Relaxed structures from a DFT study of interstitial H near the interface of HfO2/SiO2 on Si(110)

They can include metastable forms and reference structures, such as a clean host or a free molecule. Learned potentials proposed many of the starting structures, and made any amorphous part.

A periodic cell (H5Hf34O130Si122, charge +1), relaxed in r2SCAN:
291
Lattice="10.8885 0 0 0 11.549 0 -0.6497 0.8591 35.8661" pbc="T T T"
Si 2.398 5.879 0.171
Si 6.704 7.989 0.242
Si 6.75 3.98 0.326
Si 8.013 6.014 0.276
Si 1.18 7.934 0.33
Si 2.544 9.886 0.26
Si 7.895 10.055 0.298
Si 2.572 2.158 0.444
Si 1.218 0.247 0.54
Si 6.487 0.395 0.487
Si 8.093 2.067 0.484
Si 1.098 3.967 0.517
Si 3.925 5.98 2.074
Si 5.302 7.924 2.171
Si 3.887 9.82 2.224
Si 9.319 9.872 2.239
Si 5.347 4.08 2.254
Si 9.33 5.995 2.268
Si 10.714 7.934 2.282
Si 5.181 0.226 2.377
Si 10.758 0.187 2.434
Si 9.425 2.114 2.391
Si 3.921 2.194 2.353
Si 10.686 4.07 2.427
Si 2.584 5.999 4.104
Si 6.635 0.201 4.226
Si 7.982 2.132 4.242
Si 6.654 4.083 4.212
Si 8.001 6.008 4.204
Si 1.184 7.906 4.205
Si 6.614 7.907 4.151
Si 2.563 9.809 4.195
Si 7.99 9.823 4.19
Si 1.239 0.2 4.291
Si 2.538 2.17 4.252
Si 1.2 4.1 4.29
Si 5.276 0.21 6.138
Si 3.929 2.147 6.145
Si 5.282 4.073 6.125
Si 3.91 5.989 6.085
Si 9.356 5.998 6.135
Si 5.276 7.902 6.089
Si 10.737 7.905 6.147
Si 3.931 9.825 6.124
Si 9.354 9.822 6.13
Si 10.718 0.204 6.151
Si 9.364 2.14 6.167
Si 10.72 4.078 6.209
Si 1.223 0.201 8.025
Si 7.987 5.992 8.042
Si 6.607 7.897 8.023
Si 6.629 0.213 8.061
Si 2.571 2.138 8.067
Si 7.998 2.139 8.098
Si 1.208 4.058 8.133
Si 6.635 4.06 8.055
Si 2.577 5.972 8.062
Si 1.226 7.911 8.061
Si 2.582 9.831 8.066
Si 7.972 9.817 8.055
Si 9.411 6.002 9.911
Si 10.695 11.734 9.866
Si 3.892 2.143 10.019
Si 9.402 2.129 10.011
Si 5.309 4.033 10.004
Si 3.916 5.936 10.028
Si -0.14 7.924 9.97
Si 5.248 7.89 9.95
Si 3.912 9.833 10.033
Si 9.348 9.821 9.971
Si 5.27 11.76 9.982
Si -0.164 4.078 10.067
Si 2.367 2.172 11.85
Si 6.853 4.023 11.813
Si 8.09 5.997 11.81
Si 6.7 7.877 11.782
Si 1.123 11.735 11.75
Si 1.245 7.873 11.879
Si 8.031 9.824 11.94
Si 6.671 11.775 11.864
Si 8.114 2.061 11.986
Si 2.544 5.943 11.986
Si 2.523 9.849 11.975
Si 1.028 4.072 12.126
Si 5.368 4.096 13.537
Si 5.154 0.441 13.62
Si 3.825 2.339 13.604
Si 5.375 8 13.679
Si -0.124 11.704 13.705
Si 4.061 6.003 13.804
Si 9.286 5.994 13.818
Si -0.069 7.779 13.79
Si 9.494 9.682 13.838
Si 4.1 9.925 13.754
Si 9.234 1.893 14.118
Si 10.454 3.989 14.161
O 1.245 11.83 14.682
H 5.862 0.719 14.874
H 8.298 6.214 14.913
O 6.353 8.309 14.968
O 3.275 2.776 15.139
O 5.625 3.951 15.213
O 0.843 7.799 15.199
O 3.493 5.476 15.302
O 8.759 9.329 15.288
O 8.251 1.462 15.41
O 3.856 9.715 15.388
O 0.278 4.221 15.671
Si 4.095 4.03 15.842
Si 7.277 9.212 15.925
O 6.837 10.767 16.116
Si 1.245 11.522 16.254
O 0.418 10.141 16.423
Si 7.608 0.564 16.617
Si 0.924 8.611 16.582
Si 3.441 9.908 16.911
O 0.483 1.143 17.009
O 2.683 11.345 16.967
Si -0.102 4.494 17.204
O 2.419 8.671 17.211
O 4.037 3.921 17.441
O 9.439 5.393 17.367
O 7.201 8.473 17.353
O 6.522 1.392 17.523
O -0.046 7.997 17.698
O 8.773 11.63 17.652
O 1.096 5.229 18.026
O 10.421 3.17 18.058
O 4.529 9.915 18.12
Si 0.464 1.913 18.401
O 7.066 5.85 18.649
Si 8.66 5.74 18.714
O 1.928 2.29 19.015
Si 6.508 1.774 19.1
O 8.982 7.315 19.184
Hf 6.856 7.912 19.165
Si 10.483 7.99 19.248
O 7.314 3.131 19.345
Hf 3.632 3.697 19.337
Hf 9.113 11.115 19.497
O -0.118 0.997 19.649
Si 1.264 5.544 19.627
O 4.994 2.037 19.741
O 4.773 7.881 19.668
Si 4.218 9.455 19.661
O 2.852 5.583 19.882
O 7.696 9.599 19.898
O 7.243 0.586 19.981
O 0.589 6.977 20.015
O 10.37 9.429 19.988
O 9.01 4.964 20.098
O 2.713 9.745 20.131
O 0.598 4.362 20.507
O 5.022 4.736 20.501
Hf 7.004 4.524 20.713
O 5.199 10.097 20.777
O 6.692 6.688 21.014
Hf 1.605 1.447 21.062
O 2.984 2.937 21.144
Hf 4.477 6.594 21.385
O 9.027 11.267 21.547
Hf 6.901 10.733 21.604
O 3.168 11.998 21.767
Hf 4.59 2.069 21.937
Hf 10.1 4.643 21.932
O 0.712 11.174 22.005
O 6.389 3.023 22.052
O 9.54 7.42 22.089
O 3.097 7.932 22.057
Hf 2.473 9.967 22.128
Hf 9.98 9.41 22.246
O 8.073 4.989 22.53
O 7.782 9.183 22.617
O 5.649 11.991 22.636
O 9.442 2.841 22.675
O 1.009 2.138 22.83
O 3.407 5.539 22.808
Hf 7.73 7.094 22.797
O 0.511 5.535 23.028
O 0.938 8.748 22.953
O 5.602 7.35 23.105
Hf 10.135 0.847 23.22
Hf 1.788 6.954 23.471
O 3.776 2.842 23.722
Hf 7.583 2.875 23.719
O 3.769 9.999 23.758
O 8.224 0.937 23.881
O 9.78 10.473 23.92
O 6.01 4.621 24.436
Hf 4.037 4.77 24.51
Hf 4.87 8.469 24.575
O 6.26 10.113 24.639
Hf 4.92 11.67 24.564
Hf 1.882 2.284 24.73
O 8.365 6.673 24.741
O 6.084 1.813 24.849
O 3.339 7.072 24.889
O 0.151 1.155 25.024
O 3.075 0.756 25.241
O 2.108 4.269 25.267
O 0.692 6.832 25.394
Hf 8.223 10.578 25.407
O 8.023 3.482 25.622
Hf 7.186 5.402 25.963
O 5.905 7.044 25.977
O 9.595 9.212 26.02
Hf 9.78 7.341 26.125
O 8.789 12.111 26.504
O 4.495 9.146 26.577
O 5.139 11.695 26.629
Hf 6.601 2.28 26.736
O 3.95 5.358 26.68
Hf 1.778 5.675 26.781
O 1.581 2.071 26.891
O 4.456 2.501 27.117
O 7.313 9.926 27.124
Hf -0.16 12.114 27.056
O 8.568 6.136 27.333
Hf 3.218 0.782 27.403
O 6.3 4.19 27.394
Hf 4.472 7.299 27.392
O 1.719 10.844 27.36
O 0.174 4.712 27.568
O 2.46 7.508 27.642
Hf 5.636 10.189 27.928
O -0.165 7.468 28.012
Hf 4.39 4.023 28.346
Hf 1.123 9.055 28.267
O 6.719 1.515 28.537
O -0.446 1.816 28.489
O 2.505 4.598 28.509
O -0.501 10.496 28.468
Hf 1.041 3.087 28.711
H 6.294 5.64 28.886
O 5.22 8.421 28.944
Hf 9.778 5.737 28.992
O 5.357 5.92 28.987
O 4.241 11.415 29.041
O 2.689 1.915 29.227
O 8.172 4.744 29.718
O 8.095 11.337 29.757
Si 9.558 10.682 29.863
Si 7.284 1.16 30.002
O 0.163 4.401 30.11
O 1.768 9.009 30.063
O 4.734 3.293 30.283
O 9.284 9.2 30.348
Hf 4.114 1.146 30.606
O 8.257 2.294 30.581
O 9.696 6.769 30.675
Hf 5.348 7.305 30.707
O -0.38 11.511 30.866
O 6.023 0.891 30.97
O 7.2 7.662 31.046
Si 8.121 3.834 31.059
Si 8.788 7.967 31.236
O 3.991 8.482 31.438
Si 2.382 8.544 31.509
O 0.418 2.37 31.579
O 4.729 5.628 31.604
Si 0.029 3.95 31.688
Si 5.154 4.086 31.686
O 6.754 4.027 31.892
O 1.804 7.08 31.881
Si -0.196 0.949 32.121
O 9.363 4.136 32.078
O 3.293 11.784 32.118
O 1.091 4.705 32.633
O 1.926 9.565 32.658
O 4.389 3.142 32.776
O 8.964 8.395 32.777
O 9.288 1.154 32.886
O 0.889 11.888 33.129
Si 1.283 6.242 33.16
Si 2.274 11.066 33.157
O -0.19 6.681 33.616
Si 9.576 7.72 34.097
Si 4.337 3.09 34.421
O 2.269 6.451 34.445
Si 8.949 1.177 34.47
O 2.76 10.954 34.702
O 8.161 11.352 34.843
O 8.128 2.52 34.874
O 2.793 3.098 34.892
O 5.108 4.441 34.905
O 8.428 6.901 34.878
H 5.148 8.806 34.918
O 5.023 1.719 34.958
O -0.629 8.871 35
O -0.529 1.271 35.211
H -0.491 4.662 35.236

A periodic cell (H5Hf34O130Si122, charge -1), relaxed in r2SCAN:
291
Lattice="10.8885 0 0 0 11.549 0 -0.6497 0.8591 35.8661" pbc="T T T"
Si 2.4 5.85 0.149
Si 6.717 7.963 0.242
Si 2.544 9.859 0.233
Si 6.76 3.953 0.348
Si 8.026 5.984 0.275
Si 1.172 7.907 0.303
Si 7.905 10.03 0.314
Si 2.58 2.132 0.448
Si 1.224 0.223 0.532
Si 6.498 0.369 0.515
Si 8.105 2.039 0.49
Si 1.103 3.941 0.518
Si 3.922 5.962 2.068
Si 5.306 7.906 2.167
Si 3.881 9.798 2.215
Si 5.351 4.066 2.271
Si 9.334 5.976 2.274
Si 10.724 7.911 2.276
Si 9.329 9.849 2.252
Si 5.18 0.202 2.394
Si 10.77 0.164 2.435
Si 9.438 2.092 2.396
Si 3.928 2.176 2.36
Si 10.695 4.051 2.431
Si 2.59 5.986 4.104
Si 6.638 0.185 4.236
Si 7.986 2.118 4.242
Si 6.658 4.071 4.223
Si 8.005 5.996 4.209
Si 1.187 7.892 4.205
Si 6.613 7.894 4.152
Si 2.568 9.793 4.195
Si 7.994 9.808 4.198
Si 1.245 0.184 4.295
Si 2.542 2.157 4.256
Si 1.205 4.088 4.294
Si 5.279 0.202 6.146
Si 3.931 2.139 6.149
Si 5.285 4.065 6.132
Si 3.911 5.982 6.087
Si 9.357 5.992 6.139
Si 5.279 7.895 6.092
Si 10.74 7.897 6.149
Si 3.932 9.816 6.127
Si 9.355 9.813 6.138
Si 10.721 0.195 6.154
Si 9.364 2.132 6.169
Si 10.722 4.071 6.212
Si 1.222 0.199 8.028
Si 7.987 5.992 8.046
Si 6.605 7.896 8.029
Si 6.629 0.21 8.069
Si 2.572 2.137 8.069
Si 8 2.137 8.102
Si 1.206 4.057 8.137
Si 6.635 4.058 8.062
Si 2.578 5.971 8.063
Si 1.225 7.91 8.066
Si 2.584 9.829 8.069
Si 7.973 9.815 8.063
Si 9.41 6.009 9.914
Si 10.693 11.736 9.869
Si 3.889 2.146 10.021
Si 9.401 2.133 10.016
Si 5.308 4.037 10.009
Si 3.913 5.941 10.031
Si -0.14 7.93 9.978
Si 5.245 7.896 9.957
Si 3.907 9.837 10.041
Si 9.344 9.825 9.981
Si 5.269 11.762 9.988
Si -0.165 4.084 10.071
Si 2.354 2.18 11.841
Si 6.854 4.032 11.813
Si 8.086 6.01 11.809
Si 6.696 7.89 11.79
Si 1.113 11.74 11.757
Si 1.238 7.884 11.892
Si 6.671 11.783 11.868
Si 8.113 2.069 11.991
Si 2.539 5.955 11.986
Si 8.033 9.832 11.954
Si 2.522 9.859 11.987
Si 1.02 4.084 12.132
Si 5.359 4.114 13.526
Si 5.15 0.465 13.616
Si 3.816 2.358 13.585
Si 5.381 8.024 13.695
Si -0.133 11.723 13.714
Si 4.061 6.026 13.799
Si 9.277 6.012 13.818
Si -0.07 7.795 13.812
Si 4.104 9.948 13.768
Si 9.489 9.697 13.865
Si 9.222 1.907 14.133
Si 10.436 4.005 14.168
O 1.238 11.864 14.673
H 5.854 0.761 14.866
H 8.277 6.229 14.9
O 6.363 8.335 14.972
O 3.257 2.799 15.106
O 5.607 3.961 15.193
O 0.844 7.808 15.211
O 3.483 5.489 15.278
O 8.752 9.338 15.301
O 8.241 1.489 15.414
O 3.875 9.747 15.394
O 0.244 4.25 15.666
Si 4.078 4.042 15.839
Si 7.267 9.244 15.958
O 6.835 10.809 16.081
Si 1.239 11.552 16.252
O 0.427 10.158 16.387
Si 7.608 0.588 16.642
Si 0.933 8.634 16.596
Si 3.451 9.952 16.924
O 2.683 11.383 16.941
O 0.467 1.166 16.996
Si -0.164 4.516 17.205
O 2.434 8.707 17.199
O 9.371 5.405 17.338
O 4.015 3.931 17.419
O 7.177 8.535 17.382
O 6.527 1.426 17.532
O 8.772 11.629 17.646
O -0.031 8.033 17.713
O 10.367 3.174 18.021
O 1.018 5.269 18.011
O 4.54 9.984 18.115
Si 0.439 1.942 18.397
O 7.028 5.919 18.617
Si 8.614 5.78 18.702
O 1.897 2.337 18.987
Si 6.503 1.816 19.122
O 8.973 7.351 19.156
Hf 6.839 7.952 19.225
O 7.303 3.178 19.35
Hf 3.635 3.746 19.35
Si 10.47 8.014 19.265
Hf 9.091 11.136 19.526
O -0.146 1.025 19.631
Si 1.213 5.541 19.625
O 4.76 7.943 19.646
O 4.988 2.081 19.735
Si 4.232 9.526 19.671
O 2.8 5.591 19.83
O 7.71 9.624 19.942
O 7.236 0.617 19.982
O 0.555 6.982 20.027
O 10.369 9.454 19.994
O 8.971 5.011 20.081
O 2.729 9.842 20.107
O 0.536 4.362 20.488
O 5.01 4.82 20.455
Hf 6.976 4.572 20.736
O 5.237 10.138 20.774
O 6.705 6.74 21.012
Hf 1.58 1.5 21.067
O 2.971 2.995 21.116
Hf 4.472 6.681 21.408
O 9.012 11.309 21.552
Hf 6.904 10.788 21.678
O 3.15 12.066 21.755
Hf 10.056 4.713 21.943
Hf 4.571 2.145 21.967
O 3.054 7.994 21.995
O 0.698 11.237 21.976
O 6.353 3.115 22.078
O 9.5 7.441 22.136
Hf 2.443 10.034 22.125
Hf 9.968 9.447 22.272
O 8.03 5.056 22.532
O 5.626 12.06 22.61
O 9.423 2.949 22.734
O 7.809 9.24 22.687
O 0.994 2.205 22.813
O 3.417 5.585 22.758
Hf 7.692 7.123 22.895
O 0.919 8.794 22.944
O 0.526 5.54 22.997
O 5.562 7.485 23.028
Hf 10.102 0.936 23.242
Hf 1.773 6.986 23.438
O 3.758 2.911 23.702
O 3.697 10.091 23.739
O 8.182 1.014 23.846
Hf 7.541 2.993 23.822
O 9.821 10.554 23.909
O 6.01 4.68 24.505
Hf 4.051 4.868 24.514
Hf 4.904 11.728 24.548
Hf 4.814 8.534 24.597
O 6.223 10.175 24.566
Hf 1.887 2.349 24.728
O 6.022 1.892 24.833
O 8.335 6.634 24.783
O 3.307 7.089 24.808
O 0.153 1.227 25.006
O 3.074 0.817 25.227
O 2.151 4.313 25.28
O 0.728 6.821 25.343
Hf 8.225 10.524 25.356
O 7.927 3.491 25.725
O 5.874 7.201 25.728
O 9.579 9.128 25.902
Hf 9.817 7.27 26.087
Hf 7.053 5.518 26.206
O 8.871 12.007 26.433
O 4.066 5.42 26.634
O 4.533 9.232 26.608
O 5.157 11.774 26.595
Hf 6.468 2.258 26.78
Hf 1.857 5.737 26.802
O 1.59 2.064 26.861
O 7.337 9.897 27.047
Hf -0.13 12.069 27.029
O 4.418 2.526 27.265
O 8.668 6.097 27.333
O 1.73 10.831 27.324
Hf 3.223 0.806 27.396
Hf 4.691 7.333 27.453
O 6.322 4.1 27.577
O 0.199 4.739 27.552
O 2.556 7.541 27.609
H 6.356 6.392 27.758
Hf 5.72 10.275 27.935
O -0.08 7.455 27.974
Hf 1.221 9.012 28.237
O 6.778 1.209 28.449
O -0.45 1.777 28.444
Hf 4.454 4.21 28.441
O 2.498 4.502 28.366
O -0.479 10.448 28.452
Hf 1.045 3.059 28.637
Hf 9.837 5.685 28.974
O 5.434 8.538 28.963
O 4.218 11.426 29.025
O 4.598 6.099 29.195
O 2.584 1.83 29.281
O 8.314 4.617 29.708
Si 9.603 10.588 29.857
O 8.096 11.165 29.851
Si 7.301 1.021 29.965
O 0.246 4.313 30.125
O 1.816 8.977 30.067
O 4.688 3.301 30.33
O 9.428 9.101 30.374
O 8.303 2.155 30.499
Hf 4.071 1.143 30.574
Hf 5.369 7.235 30.647
O 9.81 6.673 30.707
O 6.003 0.875 30.912
O 7.286 7.532 30.941
O -0.363 11.469 30.857
Si 8.194 3.691 31.012
Si 8.84 7.856 31.192
O 4.042 8.425 31.449
Si 2.441 8.489 31.489
O 0.488 2.289 31.682
Si 0.083 3.865 31.687
Si 5.236 4.041 31.72
O 4.949 5.601 31.794
O 6.828 3.827 31.859
O 1.843 7.03 31.886
Si -0.181 0.874 32.127
O 9.409 3.989 32.074
O 3.269 11.78 32.126
O 1.104 4.655 32.664
O 1.989 9.49 32.672
O 4.447 3.1 32.818
O 8.949 8.293 32.76
O 9.291 1.09 32.891
Si 1.311 6.196 33.147
Si 2.28 11.007 33.139
O 0.849 11.753 33.169
O -0.144 6.648 33.664
Si 9.584 7.669 34.076
Si 4.351 3.056 34.434
Si 8.954 1.153 34.46
O 2.294 6.4 34.454
O 2.775 10.919 34.702
O 8.116 2.487 34.879
O 2.803 3.063 34.909
O 8.459 6.847 34.906
H 5.158 8.789 34.923
O 8.178 11.329 34.875
O 5.023 1.686 35.006
O 5.1 4.405 34.965
O 10.236 8.839 34.998
O -0.537 1.285 35.228
H -0.5 4.619 35.253

A periodic cell (H5Hf34O130Si122, charge -1), relaxed in r2SCAN:
291
Lattice="10.8885 0 0 0 11.549 0 -0.6497 0.8591 35.8661" pbc="T T T"
Si 2.373 5.86 0.15
Si 8.009 6.002 0.345
Si 1.143 7.923 0.309
Si 6.705 7.981 0.271
Si 2.534 9.865 0.251
Si 7.885 10.052 0.339
Si 6.748 3.977 0.416
Si 8.095 2.06 0.519
Si 2.559 2.154 0.49
Si 1.076 3.957 0.547
Si 1.216 0.235 0.551
Si 6.483 0.396 0.551
Si 3.902 5.978 2.079
Si 5.288 7.92 2.19
Si 3.865 9.813 2.239
Si 5.331 4.084 2.319
Si 9.323 5.997 2.326
Si 10.713 7.929 2.296
Si 9.316 9.867 2.272
Si 5.165 0.217 2.425
Si 9.434 2.104 2.419
Si 3.912 2.191 2.397
Si 10.765 0.175 2.458
Si 10.679 4.07 2.463
Si 2.579 6.003 4.121
Si 7.991 6.015 4.249
Si 1.178 7.909 4.223
Si 6.6 7.911 4.173
Si 2.559 9.809 4.22
Si 7.983 9.823 4.219
Si 1.236 0.198 4.319
Si 6.627 0.2 4.263
Si 7.977 2.132 4.262
Si 2.53 2.171 4.289
Si 1.196 4.104 4.319
Si 6.649 4.087 4.259
Si 3.904 5.998 6.104
Si 5.27 7.911 6.111
Si 3.926 9.833 6.149
Si 5.272 0.218 6.173
Si 10.712 0.211 6.174
Si 9.357 2.148 6.186
Si 3.924 2.154 6.176
Si 5.276 4.081 6.162
Si 10.714 4.087 6.234
Si 9.35 6.009 6.17
Si 10.733 7.914 6.167
Si 9.348 9.829 6.156
Si 1.218 0.215 8.045
Si 6.601 7.913 8.043
Si 6.625 0.227 8.091
Si 2.567 2.152 8.093
Si 7.995 2.153 8.118
Si 6.631 4.075 8.085
Si 2.573 5.987 8.079
Si 7.981 6.008 8.072
Si 1.222 7.927 8.079
Si 2.579 9.846 8.09
Si 7.967 9.831 8.081
Si 1.203 4.072 8.154
Si 9.408 6.024 9.934
Si 10.69 11.753 9.883
Si 9.399 2.15 10.026
Si 3.889 2.163 10.042
Si 5.307 4.054 10.03
Si 3.913 5.957 10.044
Si -0.144 7.947 9.987
Si 5.243 7.912 9.967
Si 9.342 9.843 9.995
Si 5.268 11.779 10.013
Si -0.167 4.1 10.085
Si 3.907 9.854 10.058
Si 6.856 4.05 11.83
Si 8.092 6.027 11.832
Si 6.701 7.905 11.791
Si 1.116 11.758 11.765
Si 2.354 2.198 11.859
Si 1.244 7.899 11.889
Si 6.669 11.801 11.894
Si 8.114 2.087 11.998
Si 2.542 5.971 11.997
Si 2.522 9.875 12
Si 8.033 9.85 11.968
Si 1.022 4.102 12.141
Si 5.361 4.128 13.542
Si 5.142 0.479 13.64
Si 3.814 2.376 13.606
Si 5.385 8.037 13.689
Si -0.124 11.745 13.722
Si 4.064 6.041 13.812
Si 9.29 6.033 13.837
Si -0.057 7.816 13.807
Si 4.104 9.956 13.782
Si 9.503 9.717 13.866
Si 9.231 1.932 14.13
Si 10.452 4.025 14.174
O 1.254 11.89 14.672
H 5.824 0.778 14.901
H 8.294 6.253 14.923
O 6.388 8.352 14.946
O 3.263 2.82 15.129
O 5.614 3.981 15.209
O 0.883 7.844 15.188
O 3.493 5.511 15.296
O 8.776 9.35 15.306
O 8.233 1.516 15.395
O 3.889 9.726 15.408
O 0.284 4.258 15.662
Si 4.088 4.064 15.858
Si 7.285 9.253 15.943
O 6.853 10.817 16.07
Si 1.267 11.574 16.25
O 0.448 10.185 16.385
Si 7.615 0.607 16.622
Si 0.944 8.656 16.582
Si 3.464 9.953 16.935
O 2.715 11.394 16.932
O 0.511 1.193 17.002
Si -0.108 4.538 17.203
O 2.432 8.722 17.219
O 9.423 5.423 17.327
O 4.032 3.955 17.439
O 7.183 8.527 17.356
O 6.526 1.429 17.515
O 8.797 11.67 17.614
O -0.049 8.041 17.663
O 10.433 3.202 18.036
O 1.083 5.297 17.994
O 4.55 9.985 18.129
Si 0.489 1.959 18.408
O 7.066 5.924 18.605
Si 8.654 5.787 18.687
O 1.95 2.336 19.008
Si 6.519 1.839 19.099
O 8.997 7.361 19.149
Hf 6.865 7.965 19.204
Si 10.49 8.039 19.227
O 7.306 3.21 19.298
Hf 3.653 3.761 19.368
Hf 9.121 11.164 19.487
O -0.099 1.033 19.631
Si 1.269 5.593 19.606
O 5.007 2.09 19.727
O 4.797 7.965 19.686
Si 4.26 9.541 19.691
O 2.855 5.627 19.837
O 10.398 9.492 19.929
O 7.723 9.663 19.878
O 7.273 0.657 19.962
O 9.024 5 20.049
O 0.616 7.04 19.975
O 2.758 9.84 20.145
O 0.6 4.41 20.466
O 5.037 4.806 20.5
Hf 7.024 4.585 20.715
O 5.257 10.195 20.779
O 6.717 6.753 20.982
Hf 1.632 1.479 21.082
O 2.996 3 21.145
Hf 4.513 6.669 21.446
O 9.063 11.325 21.517
Hf 6.948 10.826 21.644
O 3.206 12.065 21.786
Hf 10.107 4.651 21.922
Hf 4.621 2.161 21.953
O 6.429 3.102 22.032
O 9.57 7.51 22.026
O 3.1 7.978 22.033
O 0.748 11.212 21.985
Hf 10.039 9.463 22.213
Hf 2.512 10.013 22.166
O 8.125 5.106 22.467
O 5.704 0.565 22.647
O 9.429 2.849 22.578
O 7.811 9.258 22.582
O 1.023 2.183 22.827
O 3.439 5.575 22.815
Hf 7.775 7.173 22.792
O 0.524 5.572 22.991
O 0.971 8.793 22.966
O 5.633 7.433 23.079
Hf 10.123 0.902 23.214
Hf 1.8 6.981 23.49
O 3.851 2.831 23.747
O 3.816 10.061 23.746
Hf 7.59 2.937 23.784
O 8.237 0.96 23.868
O 9.8 10.484 23.879
O 6.045 4.651 24.336
Hf 4.093 4.809 24.534
Hf 4.966 11.759 24.549
Hf 4.92 8.519 24.635
O 6.284 10.201 24.583
O 8.367 6.931 24.727
Hf 1.888 2.27 24.752
O 3.359 7.131 24.853
O 0.147 1.149 25.002
O 6.198 1.887 25.03
O 3.085 0.735 25.219
O 8.441 3.946 25.216
O 2.132 4.254 25.241
O 0.708 6.816 25.403
Hf 8.286 10.523 25.374
Hf 7.261 5.398 25.905
O 5.887 7.074 25.928
Hf 9.82 7.408 26.131
O 9.824 9.313 26.074
O 8.801 12.024 26.478
O 3.979 5.366 26.627
O 4.509 9.21 26.581
O 5.135 11.721 26.619
Hf 1.828 5.615 26.8
O 1.552 1.994 26.859
O 7.344 9.711 26.973
Hf 6.258 2.007 27.067
O 6.309 4.087 27.093
Hf -0.187 12.03 27.053
O 4.284 2.437 27.23
O 8.597 6.165 27.3
O 1.648 10.759 27.313
Hf 3.135 0.671 27.408
Hf 4.502 7.318 27.41
O 0.188 4.697 27.574
O 2.462 7.472 27.641
Hf 5.78 10.219 27.93
O -0.178 7.443 28.053
Hf 1.106 8.997 28.279
O -0.481 1.773 28.439
Hf 4.578 4.123 28.39
O 2.558 4.406 28.398
O 6.818 12.155 28.471
O 10.368 10.47 28.567
Hf 1.052 3.011 28.667
H 5.955 2.768 28.879
Hf 9.77 5.648 28.934
O 5.326 8.507 28.915
O 5.063 6.019 28.973
O 4.181 11.363 29.011
O 2.466 1.656 29.263
O 8.25 4.521 29.57
Si 7.259 0.81 30.039
Si 9.673 10.552 30.034
O 0.2 4.282 30.109
O 1.813 8.976 30.065
O 8.136 11.006 30.221
O 8.219 2.056 30.366
O 4.345 3.304 30.41
O 9.688 9.04 30.535
Hf 3.998 1.117 30.552
Hf 5.426 7.229 30.576
O 9.688 6.565 30.717
O 7.297 7.697 30.84
O 5.926 0.834 30.931
Si 8.096 3.594 30.873
O -0.262 11.488 30.937
Si 8.857 7.84 31.218
O 4.035 8.353 31.388
Si 2.442 8.478 31.482
O 0.488 2.313 31.747
O 6.705 3.757 31.669
Si -0.006 3.863 31.671
Si 5.111 4.03 31.68
O 4.918 5.614 31.692
O 1.797 7.041 31.892
O 9.291 3.904 31.964
Si -0.147 0.895 32.21
O 3.25 11.803 32.154
O 0.976 4.684 32.663
O 2.027 9.497 32.669
O 8.834 8.219 32.804
O 9.296 1.099 32.923
O 4.432 3.172 32.895
Si 1.256 6.207 33.152
Si 2.293 11.006 33.174
O 0.867 11.765 33.264
O -0.178 6.688 33.691
Si 9.535 7.674 34.123
Si 8.932 1.175 34.488
Si 4.334 3.111 34.495
O 2.253 6.39 34.453
O 2.795 10.892 34.734
O 8.091 2.511 34.898
H 5.155 8.789 34.946
O 8.152 11.352 34.895
O 2.782 3.109 34.956
O 5.075 4.458 35.039
O 8.456 6.835 34.989
O 10.193 8.869 35.012
O 4.999 1.732 35.057
O -0.567 1.313 35.27
H -0.523 4.62 35.282
